Relaxed surfaces of NiIrP (P4/nmm)

Miller indices refer to the conventional cell with roughly a = 3.8 Å, c = 5.3 Å. A slab's termination, or an adsorbate's site, needn't be the most stable one. Unless it was free, the lattice is the bulk crystal's, which may come from another functional.

A (111) slab with H2O added as an adsorbate (2 H, 16 Ir, 16 Ni, 1 O and 16 P atoms), relaxed in r2SCAN with the first 26 atoms held:
51
Lattice="6.5375 0 0 1.954 9.9424 0 0 0 24.0352" pbc="T T F"
P 1.448 3.516 6.585
P 5.694 8.487 6.585
Ni 3.427 4.157 6.998
Ni 7.673 9.128 6.998
Ir 0.364 1.576 7.125
Ir 4.61 6.547 7.125
Ir 5.925 4.185 7.179
Ir 3.633 9.157 7.179
P 4.713 2.22 7.626
P 2.421 7.191 7.626
Ni 3.748 0.204 8.339
Ni 1.456 5.175 8.339
Ni 2.454 2.567 8.487
Ni 6.699 7.538 8.487
P 1.518 0.655 8.958
P 5.764 5.626 8.958
Ir 4.599 3.632 9.528
Ir 2.307 8.603 9.528
Ir 5.794 1.17 9.552
Ir 3.503 6.141 9.552
P 2.383 4.129 10.175
P 6.629 9.1 10.175
Ni 6.762 4.631 10.74
Ni 4.47 9.602 10.74
Ni 1.392 2.142 10.795
Ni 5.638 7.113 10.795
P 5.773 2.65 11.356
P 3.472 7.613 11.375
Ir 4.656 0.638 11.98
Ir 3.551 3.134 11.993
Ir 2.37 5.602 11.981
Ir 7.794 8.121 11.994
P 2.382 1.12 12.571
P 6.658 6.129 12.576
Ni 5.683 4.227 13.046
Ni 3.38 9.113 13.145
Ni 6.725 1.597 13.184
Ni 4.422 6.576 13.215
P 3.457 4.539 13.883
P 7.698 9.562 13.903
Ir 3.547 0.226 14.405
Ir 2.265 2.579 14.357
Ir 1.243 5.16 14.397
Ir 6.53 7.568 14.354
Ni 4.776 2.565 14.505
P 6.732 3.243 14.947
P 4.468 8.195 14.915
Ni 2.364 8.091 15.135
H 7.745 6.725 16.673
O 1.953 7.298 16.942
H 2.663 6.695 17.197

A (111) slab with NH3 added as an adsorbate (3 H, 16 Ir, 1 N, 16 Ni and 16 P atoms), relaxed in r2SCAN with the first 26 atoms held:
52
Lattice="6.5375 0 0 1.954 9.9424 0 0 0 24.0352" pbc="T T F"
P 1.448 3.516 6.585
P 5.694 8.487 6.585
Ni 3.427 4.157 6.998
Ni 7.673 9.128 6.998
Ir 0.364 1.576 7.125
Ir 4.61 6.547 7.125
Ir 5.925 4.185 7.179
Ir 3.633 9.157 7.179
P 4.713 2.22 7.626
P 2.421 7.191 7.626
Ni 3.748 0.204 8.339
Ni 1.456 5.175 8.339
Ni 2.454 2.567 8.487
Ni 6.699 7.538 8.487
P 1.518 0.655 8.958
P 5.764 5.626 8.958
Ir 4.599 3.632 9.528
Ir 2.307 8.603 9.528
Ir 5.794 1.17 9.552
Ir 3.503 6.141 9.552
P 2.383 4.129 10.175
P 6.629 9.1 10.175
Ni 6.762 4.631 10.74
Ni 4.47 9.602 10.74
Ni 1.392 2.142 10.795
Ni 5.638 7.113 10.795
P 5.774 2.653 11.357
P 3.472 7.612 11.372
Ir 4.659 0.641 11.979
Ir 3.551 3.135 11.995
Ir 2.367 5.602 11.979
Ir 7.795 8.121 11.995
P 2.385 1.121 12.575
P 6.653 6.13 12.572
Ni 5.677 4.236 13.054
Ni 3.379 9.108 13.139
Ni 6.729 1.602 13.18
Ni 4.405 6.584 13.221
P 3.457 4.545 13.882
P 7.693 9.561 13.897
Ir 6.513 7.569 14.345
Ir 3.546 0.23 14.411
Ir 2.27 2.584 14.362
Ir 1.249 5.174 14.394
Ni 4.782 2.56 14.506
P 6.737 3.25 14.942
P 4.462 8.208 14.93
Ni 2.363 8.016 15.107
H 7.519 7.178 16.999
N 1.941 7.511 16.968
H 2.543 6.76 17.285
H 2.041 8.297 17.602

A (111) slab with NH3 added as an adsorbate (3 H, 16 Ir, 1 N, 16 Ni and 16 P atoms), relaxed in r2SCAN with the first 26 atoms held:
52
Lattice="6.5375 0 0 1.954 9.9424 0 0 0 24.0352" pbc="T T F"
P 1.448 3.516 6.585
P 5.694 8.487 6.585
Ni 3.427 4.157 6.998
Ni 7.673 9.128 6.998
Ir 0.364 1.576 7.125
Ir 4.61 6.547 7.125
Ir 5.925 4.185 7.179
Ir 3.633 9.157 7.179
P 4.713 2.22 7.626
P 2.421 7.191 7.626
Ni 3.748 0.204 8.339
Ni 1.456 5.175 8.339
Ni 2.454 2.567 8.487
Ni 6.699 7.538 8.487
P 1.518 0.655 8.958
P 5.764 5.626 8.958
Ir 4.599 3.632 9.528
Ir 2.307 8.603 9.528
Ir 5.794 1.17 9.552
Ir 3.503 6.141 9.552
P 2.383 4.129 10.175
P 6.629 9.1 10.175
Ni 6.762 4.631 10.74
Ni 4.47 9.602 10.74
Ni 1.392 2.142 10.795
Ni 5.638 7.113 10.795
P 5.774 2.647 11.351
P 3.477 7.597 11.362
Ir 4.648 0.63 11.981
Ir 3.57 3.144 12.011
Ir 2.316 5.584 12.009
Ir 7.81 8.112 12.011
P 2.389 1.158 12.559
P 6.632 6.152 12.621
Ni 5.781 4.2 13.024
Ni 3.453 9.17 13
Ni 6.699 1.59 13.179
Ni 4.38 6.564 13.223
P 3.428 4.569 13.899
P 7.651 9.562 13.905
Ir 2.208 2.607 14.34
Ir 3.509 0.259 14.415
Ir 6.419 7.619 14.365
Ni 4.699 2.655 14.497
Ir 1.266 5.259 14.528
Ni 2.388 7.694 14.484
P 6.683 3.219 14.917
P 4.366 8.263 14.989
N 1.436 5.525 16.695
H 2.314 5.985 16.912
H 7.22 6.138 16.987
H 1.383 4.648 17.204

A (111) slab (16 Ir, 16 Ni and 16 P atoms), relaxed in r2SCAN with the first 26 atoms held:
48
Lattice="6.5375 0 0 1.954 9.9424 0 0 0 24.0352" pbc="T T F"
P 1.448 3.516 6.585
P 5.694 8.487 6.585
Ni 3.427 4.157 6.998
Ni 7.673 9.128 6.998
Ir 0.364 1.576 7.125
Ir 4.61 6.547 7.125
Ir 5.925 4.185 7.179
Ir 3.633 9.157 7.179
P 4.713 2.22 7.626
P 2.421 7.191 7.626
Ni 3.748 0.204 8.339
Ni 1.456 5.175 8.339
Ni 2.454 2.567 8.487
Ni 6.699 7.538 8.487
P 1.518 0.655 8.958
P 5.764 5.626 8.958
Ir 4.599 3.632 9.528
Ir 2.307 8.603 9.528
Ir 5.794 1.17 9.552
Ir 3.503 6.141 9.552
P 2.383 4.129 10.175
P 6.629 9.1 10.175
Ni 6.762 4.631 10.74
Ni 4.47 9.602 10.74
Ni 1.392 2.142 10.795
Ni 5.638 7.113 10.795
P 5.771 2.646 11.359
P 3.479 7.616 11.358
Ir 4.655 0.632 11.984
Ir 3.554 3.138 12.005
Ir 2.363 5.603 11.983
Ir 7.801 8.11 12.006
P 2.393 1.144 12.578
P 6.638 6.118 12.577
Ni 5.692 4.21 13.054
Ni 3.409 9.171 13.051
Ni 6.705 1.598 13.192
Ni 4.408 6.574 13.195
P 3.443 4.551 13.904
P 7.688 9.522 13.906
Ir 3.544 0.221 14.41
Ir 2.237 2.586 14.358
Ir 1.252 5.194 14.408
Ir 6.479 7.557 14.358
Ni 4.739 2.594 14.532
Ni 2.44 7.578 14.54
P 6.711 3.253 14.95
P 4.418 8.225 14.956
